Relaxed surfaces of Ag2MgGeS4 (I-4)

Miller indices refer to the conventional cell with roughly a = 5.8 Å, c = 10.7 Å. A slab's termination, or an adsorbate's site, needn't be the most stable one. Unless it was free, the lattice is the bulk crystal's, which may come from another functional.

A (110) slab (12 Ag, 6 Ge, 6 Mg and 24 S atoms), relaxed in r2SCAN with the first 20 atoms held:
48
Lattice="8.1368 0 0 0 10.8115 0 0 0 26.6052" pbc="T T F"
Mg 0 0 11.268
Ag 4.068 0 11.268
Ag 0 5.406 11.268
Mg 4.068 5.406 11.268
S 1.977 1.421 11.479
S 6.045 6.827 11.479
S 3.857 3.985 13.245
S 7.926 9.39 13.245
Ge 2.034 2.703 13.303
Ag 6.103 2.703 13.303
Ag 2.034 8.109 13.303
Ge 6.103 8.109 13.303
S 0.211 3.985 13.36
S 4.279 9.39 13.36
S 2.091 1.421 15.126
S 6.16 6.827 15.126
Ag 0 0 15.337
Mg 4.068 0 15.337
Mg 0 5.406 15.337
Ag 4.068 5.406 15.337
S 2.012 7.225 7.13
S 5.841 1.701 7.223
Ag 7.206 10.754 7.948
Mg 1.643 5.465 8.588
S 3.718 9.866 8.918
Ge 2.132 8.377 8.957
Ge 6.082 2.715 9.091
S 8.052 3.907 9.195
S 4.359 4.236 9.164
S 0.087 9.246 9.429
Ag 2.286 2.978 9.579
Ag 5.637 8.616 9.736
S 2.138 6.845 10.76
S 6.154 1.497 11.015
S 1.983 6.902 15.591
S 5.999 1.439 15.845
Ag 2.499 3.21 16.869
Ag 5.851 8.384 17.026
S 8.05 3.84 17.176
S 0.085 9.313 17.41
S 3.778 9.642 17.441
Ge 2.055 8.121 17.515
Ge 6.005 2.971 17.648
S 4.419 4.46 17.688
Mg 6.494 0.059 18.017
Ag 0.931 5.349 18.657
S 2.296 7.107 19.382
S 6.125 1.819 19.475

A (211) slab (10 Ag, 5 Ge, 5 Mg and 20 S atoms), relaxed in r2SCAN with the first 14 atoms held:
40
Lattice="6.7657 0 0 -0.5737 10.5666 0 0 0 26.5014" pbc="T T F"
S 1.926 2.268 11.074
Ge 2.809 8.217 11.581
S 0.689 8.872 11.792
Mg 1.873 4.434 12.206
S 6.314 5.022 12.68
Ag 0.936 0.65 12.832
S 5.328 1.573 13.279
Ag 6.192 7.434 13.458
S 3.799 8.268 13.578
Ge 5.256 3.65 14.084
S 3.135 4.306 14.295
Mg 3.746 10.434 14.71
S 1.995 0.455 15.183
Ag 2.809 6.65 15.335
S 2.205 3.793 7.763
Ag 0.673 5.595 8.02
S 0.874 0.422 8.057
S 5.587 7.028 8.354
Mg 4.112 5.04 8.863
Ag 2.431 10.416 8.869
S 5.528 2.974 9.036
Ge 0.926 2.45 9.058
Mg -0.491 9.115 9.525
S 4.041 9.681 10.412
Ag 6.005 6.246 10.631
S 2.662 6.177 10.654
Ag 4.421 1.772 10.898
S 0.441 7.574 15.744
S 6.408 3.72 15.98
Ag 2.117 2.774 16.234
Ge 0.403 9.646 16.69
S 4.974 10.219 16.798
Mg 6.32 5.855 17.223
Ag 5.056 2.055 17.298
S 3.957 6.303 17.68
Ag 3.287 8.682 17.905
Ge 2.594 4.756 18.438
S 3.054 2.677 18.582
S 1.228 9.741 18.646
S 0.776 5.444 19.261
